Relaxed point defects in BaMgO2 (P3121)

Each is one defect in a periodic cell, named by the atoms that it adds and removes. Nearby atoms may have rearranged, and its site needn't be the most stable one. Unless it was free, the lattice is the bulk crystal's, which may come from another functional.

Ba in place of one O atom (Ba19Mg18O35, charge +3, atomic moments summing to 0.3 μB), loosely relaxed in r2SCAN:
72
Lattice="8.8515 5.1104 0 0 10.2208 0 0 0 13.5067" pbc="T T T"
O 0.946 5.766 0.12
O 6.749 5.806 0.276
O 3.697 10.897 0.268
Mg 1.688 7.289 1.037
Mg 7.551 7.317 1.149
Mg 4.641 12.277 1.218
O 3.385 7.159 1.877
O 0.414 2.215 2.014
Ba 8.318 10.235 1.997
Ba 4.975 5.092 2.115
Ba 1.959 10.225 2.152
O 3.307 3 2.411
O 0.351 7.877 2.431
O 6.203 11.979 2.374
O 6.324 8.013 2.597
Mg 4.476 7.813 3.277
Mg 1.612 2.944 3.361
Mg 7.523 13.036 3.454
O 3.632 9.406 4.077
O 6.595 4.361 4.221
O 0.732 4.398 4.303
Ba 6.067 9.946 4.261
Ba 7.941 6.625 4.422
Ba 1.875 6.963 4.489
Ba 4.505 12.616 4.574
O 1.74 1.542 4.765
O 4.513 6.598 4.785
O 7.698 11.836 5.005
Mg 2.603 10.208 5.57
Mg 5.476 5.199 5.663
Mg 8.646 10.351 5.759
O 1.809 8.695 6.538
O 4.665 3.765 6.685
O 4.029 10.909 6.775
Ba 1.998 3.329 6.896
O 6.767 5.97 6.892
Ba 4.705 8.256 6.94
Ba 7.863 13.678 6.884
O 0.915 5.705 7.2
Mg 4.757 12.354 7.877
Mg 1.706 7.285 7.957
Mg 7.609 7.174 8.058
O 0.516 2.175 8.713
O 3.428 7.263 8.841
O 6.44 12.47 8.79
Ba 2.135 10.222 9.021
Ba 4.957 5.027 9.111
Ba 7.924 10.265 9.121
O 3.448 2.766 9.24
O 6.374 8.044 9.244
O 0.501 8.109 9.27
Mg 1.718 2.888 10.124
Mg 4.678 8.003 10.199
Mg 7.648 13.193 10.177
O 0.84 4.384 10.953
O 6.755 4.444 11.033
O 3.806 9.511 11.032
Ba 1.952 6.877 11.256
Ba 4.942 11.936 11.285
Ba 7.878 6.854 11.351
O 1.668 1.473 11.486
O 7.621 11.72 11.511
O 4.635 6.586 11.564
Mg 8.478 10.189 12.321
Mg 5.507 5.089 12.412
Mg 2.502 10.198 12.358
O 1.599 8.741 13.239
O 7.59 8.759 13.295
Ba 2.048 3.28 13.435
O 4.822 3.503 13.353
Ba 4.886 8.491 13.488
Ba 7.814 13.557 13.497

Ba in place of one O atom (Ba19Mg18O35, charge +1, atomic moments summing to 0.3 μB), loosely relaxed in r2SCAN:
72
Lattice="8.8515 5.1104 0 0 10.2208 0 0 0 13.5067" pbc="T T T"
Ba 4.904 8.507 0.012
Ba 7.797 13.532 0.021
O 0.974 5.727 0.09
O 6.78 5.772 0.29
O 3.695 10.896 0.268
Mg 1.697 7.26 1.008
Mg 7.567 7.307 1.15
Mg 4.646 12.285 1.21
O 3.383 7.196 1.862
O 0.434 2.235 2.025
Ba 8.296 10.267 1.994
Ba 4.955 5.1 2.131
Ba 1.903 10.19 2.204
O 0.321 7.769 2.33
O 6.243 12.037 2.31
O 3.328 3.007 2.395
O 6.276 8.001 2.536
Mg 4.441 7.824 3.293
Mg 1.64 3.01 3.364
Mg 7.555 13.092 3.467
O 3.633 9.439 4.089
O 6.43 4.324 4.205
O 0.762 4.497 4.23
Ba 6.112 9.875 4.3
Ba 7.981 6.59 4.45
Ba 1.785 7.011 4.545
Ba 4.542 12.558 4.562
O 1.842 1.673 4.791
O 4.478 6.633 4.811
O 7.69 11.791 4.964
Mg 2.537 10.227 5.568
Mg 5.43 5.202 5.667
Mg 8.585 10.224 5.794
O 4.644 3.747 6.685
O 1.894 8.717 6.668
O 3.969 10.914 6.828
Ba 7.912 13.66 6.84
Ba 1.997 3.359 6.895
Ba 4.697 8.291 6.932
O 6.733 5.896 6.953
O 0.931 5.764 7.144
Mg 7.625 7.327 7.878
Mg 4.742 12.363 7.883
Mg 1.74 7.269 7.996
O 0.496 2.141 8.744
O 6.431 12.468 8.806
O 3.451 7.217 8.894
Ba 2.12 10.23 9.007
Ba 5.043 5.047 9.067
Ba 7.928 10.266 9.081
O 3.453 2.784 9.264
O 6.389 8.03 9.257
O 0.517 8.065 9.313
Mg 1.714 2.887 10.122
Mg 4.701 8.004 10.215
Mg 7.653 13.171 10.19
O 0.84 4.391 10.932
O 6.758 4.425 11.041
O 3.813 9.515 11.032
Ba 7.871 6.846 11.271
Ba 1.983 6.851 11.263
Ba 4.919 11.955 11.278
O 1.674 1.481 11.501
O 7.593 11.709 11.54
O 4.672 6.608 11.602
Mg 8.477 10.171 12.31
Mg 5.524 5.09 12.423
Mg 2.503 10.192 12.362
O 1.599 8.722 13.218
O 4.8 3.509 13.331
O 7.601 8.726 13.266
Ba 2.024 3.259 13.462

Ba in place of one O atom (Ba19Mg18O35, charge -1, atomic moments summing to 0.4 μB), relaxed in r2SCAN:
72
Lattice="8.8515 5.1104 0 0 10.2208 0 0 0 13.5067" pbc="T T T"
Ba 7.819 13.594 0.073
O 0.954 5.761 0.159
O 3.805 10.825 0.18
O 6.723 5.81 0.311
Mg 1.716 7.293 1.065
Mg 7.558 7.341 1.123
Mg 4.686 12.251 1.121
O 3.435 7.149 1.866
O 0.425 2.292 1.973
Ba 8.172 10.277 2.024
Ba 4.895 4.991 2.228
Ba 1.985 10.337 2.186
O 6.32 12.263 2.173
O 3.271 2.721 2.266
O 0.423 7.93 2.417
O 6.285 8.196 2.417
Mg 4.505 7.926 3.229
Mg 1.645 3.082 3.391
Mg 7.596 13.112 3.448
O 3.6 9.46 4.075
O 0.334 4.281 4.233
O 6.583 4.357 4.258
Ba 7.853 6.772 4.417
Ba 1.884 6.828 4.523
Ba 6.129 9.878 4.506
Ba 4.49 12.605 4.532
O 1.695 1.537 4.7
O 4.923 6.907 4.796
O 7.863 11.814 4.874
Mg 2.489 10.185 5.55
Mg 5.379 5.205 5.656
Mg 8.547 10.213 5.879
O 1.789 8.643 6.552
Ba 2.075 3.281 6.829
O 4.87 3.621 6.756
Ba 7.755 13.576 6.839
O 3.694 10.955 6.901
O 6.698 5.842 7.037
Ba 4.729 8.335 6.98
O 0.962 5.679 7.186
Mg 7.631 7.31 7.865
Mg 4.781 12.246 7.903
Mg 1.719 7.25 7.954
O 0.465 2.151 8.818
O 3.425 7.209 8.877
Ba 5.044 5.001 9.045
Ba 2.049 10.226 8.971
O 6.393 12.454 8.971
Ba 7.914 10.256 9.089
O 3.456 2.756 9.268
O 0.504 8.03 9.302
O 6.387 8.008 9.28
Mg 1.729 2.9 10.135
Mg 4.68 7.98 10.19
Mg 7.672 13.182 10.244
O 0.882 4.415 10.973
O 3.78 9.499 10.965
O 6.799 4.456 11.08
Ba 1.977 6.857 11.262
Ba 7.875 6.861 11.254
Ba 4.933 11.931 11.269
O 1.683 1.487 11.523
O 4.643 6.588 11.578
O 7.635 11.754 11.612
Mg 2.529 10.18 12.333
Mg 8.499 10.198 12.341
Mg 5.511 5.097 12.431
O 1.637 8.721 13.22
O 7.597 8.726 13.204
O 4.76 3.516 13.285
Ba 2.01 3.296 13.479
Ba 4.911 8.454 13.486

Ba in place of one O atom (Ba19Mg18O35, charge -3, atomic moments summing to 0.4 μB), loosely relaxed in r2SCAN:
72
Lattice="8.8515 5.1104 0 0 10.2208 0 0 0 13.5067" pbc="T T T"
Ba 7.915 13.694 0.046
O 0.985 5.74 0.12
Ba 4.928 8.559 0.055
O 3.728 10.993 0.069
O 6.772 5.871 0.206
Mg 1.796 7.231 1.036
Mg 7.624 7.33 1.14
Mg 4.762 12.279 1.125
O 3.507 7.139 1.829
O 0.526 2.326 1.915
Ba 8.153 10.415 2.023
O 6.464 12.69 2.015
Ba 5.098 5.007 2.212
O 3.372 2.888 2.269
Ba 2.108 10.298 2.257
O 0.537 7.719 2.405
O 6.341 7.885 2.539
Mg 1.699 3.1 3.319
Mg 4.498 7.837 3.276
Mg 7.728 13.279 3.434
O 0.443 4.303 4.225
O 3.589 9.321 4.246
O 6.503 4.289 4.413
Ba 7.975 6.641 4.41
Ba 6.154 9.798 4.401
Ba 4.583 12.519 4.513
O 1.9 1.612 4.595
Ba 1.892 6.827 4.55
O 4.697 6.731 4.829
O 7.826 11.792 4.772
Mg 2.354 10.167 5.599
Mg 5.349 5.167 5.733
Mg 8.524 10.219 5.84
O 1.886 8.512 6.626
Ba 1.991 3.198 6.82
O 4.695 3.621 6.764
Ba 7.764 13.558 6.788
Ba 4.644 8.354 6.937
O 3.534 10.961 7.008
O 6.558 5.828 7.134
O 0.919 5.646 7.18
Mg 7.58 7.292 7.854
Mg 4.714 12.24 7.917
Mg 1.716 7.17 7.996
O 0.395 2.221 8.844
O 3.415 7.156 8.916
Ba 1.907 10.223 8.974
O 6.344 12.481 8.968
Ba 5.001 4.98 9.077
Ba 7.872 10.259 9.068
O 3.412 2.772 9.314
O 0.48 7.942 9.322
O 6.352 8.071 9.264
Mg 1.679 2.904 10.146
Mg 4.657 8.011 10.185
Mg 7.642 13.179 10.241
O 3.742 9.529 10.932
O 0.839 4.426 10.965
O 6.816 4.497 11.043
Ba 1.995 6.83 11.273
Ba 7.811 6.936 11.253
Ba 4.92 11.949 11.275
O 1.566 1.459 11.496
O 4.655 6.645 11.589
O 7.605 11.762 11.62
Mg 2.495 10.202 12.303
Mg 8.484 10.212 12.347
Mg 5.521 5.133 12.402
O 4.753 3.568 13.224
O 1.742 8.687 13.225
O 7.576 8.774 13.259
Ba 2.062 3.269 13.464

Mg in place of one O atom (Ba18Mg19O35, charge +2), relaxed in r2SCAN:
72
Lattice="8.8515 5.1104 0 0 10.2208 0 0 0 13.5067" pbc="T T T"
Ba 1.935 3.338 0.007
Ba 4.88 8.435 0.002
Ba 7.794 13.47 0.009
O 6.776 5.717 0.173
O 0.743 5.795 0.277
O 3.736 10.887 0.278
Mg 7.614 7.22 1.067
Mg 4.619 12.383 1.125
Mg 1.647 7.246 1.173
O 0.447 2.149 2.028
O 3.402 7.29 1.987
O 6.317 12.349 2.092
Ba 5.018 5.136 2.184
Ba 7.891 10.154 2.199
Ba 1.992 10.167 2.25
O 3.36 3.004 2.427
O 6.372 7.921 2.441
O 0.425 7.889 2.622
Mg 4.662 8.044 3.332
Mg 1.665 2.952 3.358
Mg 7.543 13.07 3.481
O 0.76 4.441 4.224
O 3.776 9.53 4.185
O 6.762 4.428 4.263
Ba 4.698 12.137 4.327
Ba 7.832 6.844 4.386
Ba 2.008 6.86 4.479
O 4.634 6.575 4.672
O 1.784 1.568 4.813
O 7.318 11.774 5.137
Mg 5.475 5.104 5.591
Mg 2.683 10.254 5.627
Mg 8.491 10.259 5.625
O 4.565 3.693 6.528
O 1.849 8.776 6.568
Ba 1.967 3.413 6.748
Mg 6.273 11 6.741
Ba 4.715 8.16 6.751
Ba 8.02 13.857 6.757
O 4.251 10.889 6.871
O 0.906 5.8 6.994
O 6.667 5.952 6.952
Mg 1.695 7.303 7.915
Mg 7.579 7.312 7.947
Mg 4.621 12.529 7.897
O 6.499 12.208 8.377
O 0.493 2.272 8.716
O 3.387 7.312 8.85
Ba 4.911 5.166 9.04
Ba 2.125 10.209 9.06
O 0.462 8.095 9.234
Ba 8.154 10.144 9.174
O 3.458 2.85 9.302
O 6.385 8.037 9.291
Mg 7.554 13.071 10.014
Mg 1.727 2.893 10.168
Mg 4.665 8.052 10.183
O 6.609 4.304 10.87
O 0.936 4.405 11.074
O 3.717 9.489 11.057
Ba 7.833 6.777 11.281
Ba 1.944 6.922 11.319
Ba 4.878 11.91 11.324
O 7.565 11.645 11.405
O 1.643 1.445 11.493
O 4.633 6.588 11.519
Mg 5.469 5.043 12.335
Mg 2.468 10.192 12.433
Mg 8.432 10.183 12.383
O 4.66 3.54 13.234
O 7.58 8.663 13.222
O 1.595 8.707 13.325

Mg in place of one O atom (Ba18Mg19O35, charge +4), loosely relaxed in r2SCAN:
72
Lattice="8.8515 5.1104 0 0 10.2208 0 0 0 13.5067" pbc="T T T"
Ba 4.835 8.431 0.019
O 6.76 5.747 0.194
O 0.762 5.774 0.227
O 3.704 10.905 0.277
Mg 7.588 7.237 1.113
Mg 4.595 12.417 1.076
Mg 1.664 7.199 1.158
O 0.44 2.112 2.029
O 3.403 7.249 2.034
Ba 7.895 10.169 2.135
O 6.295 12.363 2.056
Ba 5.037 5.109 2.182
Ba 1.939 10.122 2.211
O 3.329 3.03 2.407
O 6.4 7.941 2.518
O 0.428 7.799 2.622
Mg 1.64 2.927 3.346
Mg 4.69 7.99 3.36
Mg 7.533 13.075 3.438
Ba 4.627 11.936 4.099
O 3.772 9.448 4.219
O 0.651 4.319 4.324
O 6.861 4.442 4.262
Ba 7.867 6.819 4.372
Ba 2.116 6.899 4.43
O 4.662 6.522 4.749
O 1.824 1.533 4.801
O 7.256 11.767 5.106
Mg 8.602 10.525 5.538
Mg 5.535 5.009 5.595
Mg 2.709 10.228 5.661
O 4.844 3.385 6.484
O 1.913 8.693 6.549
Mg 6.025 11.887 6.573
Ba 2.059 3.396 6.692
Ba 4.799 8.237 6.803
Ba 8.191 13.988 6.761
O 6.723 5.953 6.926
O 4.251 10.903 6.921
O 0.814 5.729 7.059
Mg 1.71 7.241 7.919
Mg 4.515 12.436 8.137
Mg 7.606 7.019 8.19
O 6.465 12.333 8.456
O 0.559 2.241 8.567
O 3.427 7.293 8.795
Ba 4.921 5.132 9.091
Ba 2.119 10.147 9.124
Ba 8.011 10.186 9.132
O 0.473 8.09 9.201
O 6.381 8.059 9.202
O 3.407 2.976 9.4
Mg 7.571 13.126 10.028
Mg 1.642 2.89 10.14
Mg 4.666 8.049 10.169
O 6.67 4.386 10.886
O 0.764 4.36 11.015
O 3.743 9.498 11.049
Ba 1.936 6.856 11.315
Ba 7.82 6.836 11.418
O 7.55 11.674 11.393
Ba 4.875 11.923 11.382
O 1.594 1.41 11.452
O 4.645 6.595 11.49
Mg 5.47 5.068 12.342
Mg 2.458 10.183 12.42
Mg 8.377 10.193 12.372
O 4.64 3.573 13.217
O 1.632 8.672 13.323
O 7.53 8.707 13.286
Ba 1.913 3.329 13.487
Ba 7.821 13.5 13.484

Mg in place of one O atom (Ba18Mg19O35, charge -2), loosely relaxed in r2SCAN:
72
Lattice="8.8515 5.1104 0 0 10.2208 0 0 0 13.5067" pbc="T T T"
Ba 4.896 8.448 0.049
Ba 7.849 13.518 0.067
O 6.799 5.701 0.255
O 0.863 5.768 0.269
O 3.798 10.875 0.252
Mg 7.63 7.241 1.034
Mg 1.707 7.276 1.128
Mg 4.685 12.386 1.084
O 0.457 2.241 1.963
O 3.433 7.37 2.007
O 6.364 12.356 2.046
Ba 1.993 10.221 2.201
O 3.379 2.939 2.329
Ba 4.991 5.228 2.269
O 6.323 7.835 2.324
Ba 7.921 10.124 2.327
O 0.436 8.063 2.438
Mg 1.705 2.948 3.296
Mg 7.605 13.076 3.412
Mg 4.794 8.251 3.496
O 1.128 4.541 4.109
O 3.359 9.403 4.218
O 6.656 4.303 4.286
Ba 7.774 6.803 4.389
Ba 2.034 7.028 4.426
Ba 4.553 12.18 4.427
O 1.666 1.539 4.665
O 4.712 6.616 4.712
O 7.93 11.667 4.783
Mg 6.54 10.31 5.538
Mg 0.1 5.041 5.637
Mg 2.313 10.194 5.642
Mg 5.468 5.096 5.653
O 4.705 3.566 6.582
O 1.621 8.635 6.599
Ba 4.645 8.353 6.848
Ba 7.753 13.463 6.806
Ba 2.08 3.161 6.887
O 6.7 5.805 7.02
O 3.378 10.975 7.069
O 1.06 5.621 7.185
Mg 4.789 12.156 7.802
Mg 7.62 7.296 7.855
Mg 1.714 7.22 7.96
O 0.442 2.154 8.856
O 3.4 7.222 8.896
Ba 5.016 4.973 9.006
Ba 7.931 10.274 9.017
O 6.332 12.543 8.956
Ba 1.962 10.169 9.071
O 6.375 8.03 9.238
O 3.444 2.812 9.277
O 0.47 7.921 9.318
Mg 1.722 2.905 10.167
Mg 4.676 7.997 10.171
Mg 7.639 13.158 10.239
O 0.872 4.407 11.042
O 6.822 4.484 11.015
O 3.779 9.504 11
Ba 7.847 6.898 11.215
Ba 4.898 11.935 11.223
Ba 1.98 6.83 11.285
O 1.682 1.487 11.555
O 4.674 6.609 11.581
O 7.581 11.722 11.595
Mg 5.547 5.085 12.384
Mg 2.546 10.194 12.386
Mg 8.455 10.205 12.408
O 4.686 3.552 13.182
O 1.684 8.682 13.228
O 7.575 8.683 13.199
Ba 1.98 3.355 13.497

Mg in place of one O atom (Ba18Mg19O35, charge +3, atomic moments summing to 0.3 μB), relaxed in r2SCAN:
72
Lattice="8.8515 5.1104 0 0 10.2208 0 0 0 13.5067" pbc="T T T"
Ba 1.937 3.341 0.003
Ba 4.87 8.435 0.002
O 6.773 5.726 0.172
O 0.749 5.795 0.263
O 3.734 10.891 0.272
Mg 7.612 7.222 1.08
Mg 4.613 12.388 1.117
Mg 1.65 7.239 1.171
O 0.446 2.125 2.03
O 3.402 7.291 2.009
O 6.31 12.354 2.087
Ba 5.023 5.136 2.171
Ba 1.997 10.155 2.238
Ba 7.882 10.162 2.164
O 3.347 3.017 2.418
O 6.391 7.927 2.458
O 0.428 7.858 2.635
Mg 4.685 8.053 3.333
Mg 1.655 2.937 3.352
Mg 7.537 13.071 3.464
O 0.731 4.405 4.247
O 3.807 9.538 4.188
O 6.774 4.42 4.272
Ba 4.678 12.142 4.299
Ba 7.838 6.817 4.364
Ba 2.066 6.877 4.445
O 4.668 6.594 4.692
O 1.791 1.559 4.821
O 7.274 11.75 5.14
Mg 5.477 5.095 5.595
Mg 2.701 10.242 5.625
Mg 8.546 10.373 5.57
O 4.555 3.686 6.529
O 1.881 8.737 6.543
Ba 1.97 3.406 6.736
Mg 6.245 11.151 6.732
Ba 8.061 13.878 6.744
Ba 4.741 8.181 6.778
O 6.693 5.951 6.933
O 4.277 10.893 6.879
O 0.833 5.779 7.028
Mg 1.687 7.288 7.912
Mg 4.599 12.541 7.922
Mg 7.582 7.136 8.093
O 6.497 12.243 8.375
O 0.507 2.266 8.688
O 3.39 7.304 8.825
Ba 4.872 5.144 9.069
Ba 2.145 10.196 9.076
O 0.465 8.118 9.215
O 6.371 8.056 9.246
Ba 8.119 10.13 9.182
O 3.446 2.856 9.32
Mg 7.562 13.089 10.009
Mg 1.713 2.888 10.169
Mg 4.658 8.045 10.178
O 6.62 4.324 10.866
O 0.897 4.396 11.055
O 3.718 9.482 11.055
Ba 7.834 6.782 11.349
Ba 1.931 6.918 11.321
Ba 4.879 11.906 11.34
O 7.569 11.646 11.386
O 1.624 1.434 11.488
O 4.63 6.586 11.508
Mg 5.466 5.046 12.333
Mg 2.465 10.19 12.431
Mg 8.424 10.186 12.38
O 4.659 3.547 13.233
O 7.574 8.674 13.239
O 1.602 8.702 13.33
Ba 7.798 13.476 13.505

Mg in place of one O atom (Ba18Mg19O35, charge +1, atomic moments summing to 0.4 μB), relaxed in r2SCAN:
72
Lattice="8.8515 5.1104 0 0 10.2208 0 0 0 13.5067" pbc="T T T"
Ba 1.942 3.362 0.012
Ba 4.882 8.426 0.006
Ba 7.802 13.476 0
O 6.785 5.718 0.182
O 0.727 5.811 0.284
O 3.761 10.884 0.294
Mg 7.621 7.23 1.061
Mg 4.627 12.398 1.125
Mg 1.647 7.256 1.176
O 0.467 2.183 1.995
O 3.404 7.288 1.982
O 6.328 12.361 2.079
Ba 5.043 5.148 2.198
Ba 7.882 10.153 2.22
Ba 1.997 10.179 2.26
O 3.372 3.033 2.417
O 6.362 7.943 2.416
O 0.433 7.915 2.621
Mg 1.671 2.97 3.346
Mg 4.661 8.043 3.333
Mg 7.548 13.071 3.483
O 0.744 4.442 4.217
O 3.778 9.527 4.182
O 6.734 4.407 4.27
Ba 4.692 12.141 4.335
Ba 7.852 6.809 4.371
Ba 1.99 6.828 4.504
O 1.825 1.542 4.729
O 4.633 6.572 4.659
O 7.347 11.789 5.117
Mg 5.451 5.097 5.594
Mg 2.673 10.244 5.622
Mg 8.431 10.189 5.656
O 4.526 3.681 6.496
O 1.842 8.751 6.553
Ba 4.741 8.173 6.75
Mg 6.218 11.035 6.743
Ba 8.011 13.845 6.748
Ba 1.921 3.343 6.763
O 4.145 10.94 6.902
O 0.893 5.763 7.007
O 6.604 5.879 6.996
Mg 1.696 7.282 7.905
Mg 7.652 7.268 7.865
Mg 4.586 12.566 7.905
O 6.467 12.269 8.394
O 0.496 2.228 8.837
O 3.379 7.327 8.864
Ba 4.933 5.183 9.025
Ba 8.126 10.111 9.142
Ba 2.13 10.2 9.057
O 0.468 8.085 9.232
O 3.468 2.881 9.345
O 6.403 7.974 9.254
Mg 7.555 13.073 10.007
Mg 1.743 2.907 10.208
Mg 4.688 8.054 10.171
O 6.636 4.312 10.886
O 0.943 4.427 11.09
O 3.747 9.498 11.059
Ba 7.854 6.777 11.244
Ba 1.952 6.925 11.301
Ba 4.883 11.933 11.322
O 7.557 11.646 11.401
O 1.68 1.463 11.538
O 4.646 6.598 11.524
Mg 5.485 5.053 12.335
Mg 2.495 10.194 12.445
Mg 8.428 10.192 12.38
O 4.67 3.549 13.23
O 7.572 8.668 13.207
O 1.605 8.708 13.316

Mg in place of one O atom (Ba18Mg19O35, charge -1, atomic moments summing to 0.3 μB), loosely relaxed in r2SCAN:
72
Lattice="8.8515 5.1104 0 0 10.2208 0 0 0 13.5067" pbc="T T T"
Ba 4.896 8.443 0.023
Ba 7.844 13.54 0.065
O 3.791 10.866 0.249
O 6.743 5.731 0.294
O 0.848 5.762 0.293
Mg 1.701 7.276 1.131
Mg 7.608 7.259 1.062
Mg 4.685 12.368 1.077
O 0.452 2.208 1.967
O 3.433 7.365 2.01
O 6.353 12.329 2.065
Ba 2.016 10.211 2.197
O 3.387 2.912 2.342
Ba 4.959 5.168 2.252
Ba 7.949 10.139 2.312
O 6.352 7.923 2.398
O 0.44 8.06 2.463
Mg 1.705 2.928 3.289
Mg 4.724 8.151 3.431
Mg 7.598 13.07 3.417
O 1.165 4.55 4.074
O 3.508 9.458 4.233
O 6.655 4.305 4.274
Ba 7.799 6.742 4.37
Ba 2.012 7.025 4.429
Ba 4.573 12.153 4.413
O 1.664 1.518 4.663
O 4.698 6.609 4.712
O 7.896 11.647 4.792
Mg 0.112 5.011 5.586
Mg 5.463 5.089 5.645
Mg 2.357 10.194 5.635
Mg 6.576 10.427 5.755
O 4.683 3.559 6.549
O 1.635 8.627 6.554
Ba 4.63 8.324 6.833
Ba 7.774 13.504 6.828
Ba 2.082 3.163 6.885
O 6.706 5.807 7.001
O 1.039 5.624 7.145
O 3.391 10.971 7.078
Mg 4.777 12.18 7.813
Mg 1.708 7.216 7.937
Mg 7.607 7.287 7.862
O 0.438 2.172 8.83
O 3.398 7.232 8.867
Ba 5.016 4.976 9.023
Ba 7.944 10.279 9.041
O 6.329 12.571 8.954
Ba 1.966 10.171 9.072
O 6.366 8.044 9.212
O 3.44 2.829 9.27
O 0.466 7.921 9.293
Mg 1.717 2.908 10.161
Mg 4.671 8.003 10.152
Mg 7.642 13.17 10.24
O 0.863 4.404 11.047
O 6.837 4.491 11.042
O 3.78 9.5 11.002
Ba 7.843 6.908 11.22
Ba 4.894 11.943 11.221
Ba 1.977 6.831 11.278
O 1.676 1.483 11.543
O 4.675 6.605 11.553
O 7.59 11.728 11.591
Mg 5.536 5.09 12.389
Mg 2.537 10.19 12.381
Mg 8.451 10.21 12.417
O 4.683 3.555 13.2
O 1.678 8.679 13.234
O 7.567 8.693 13.218
Ba 1.97 3.343 13.492
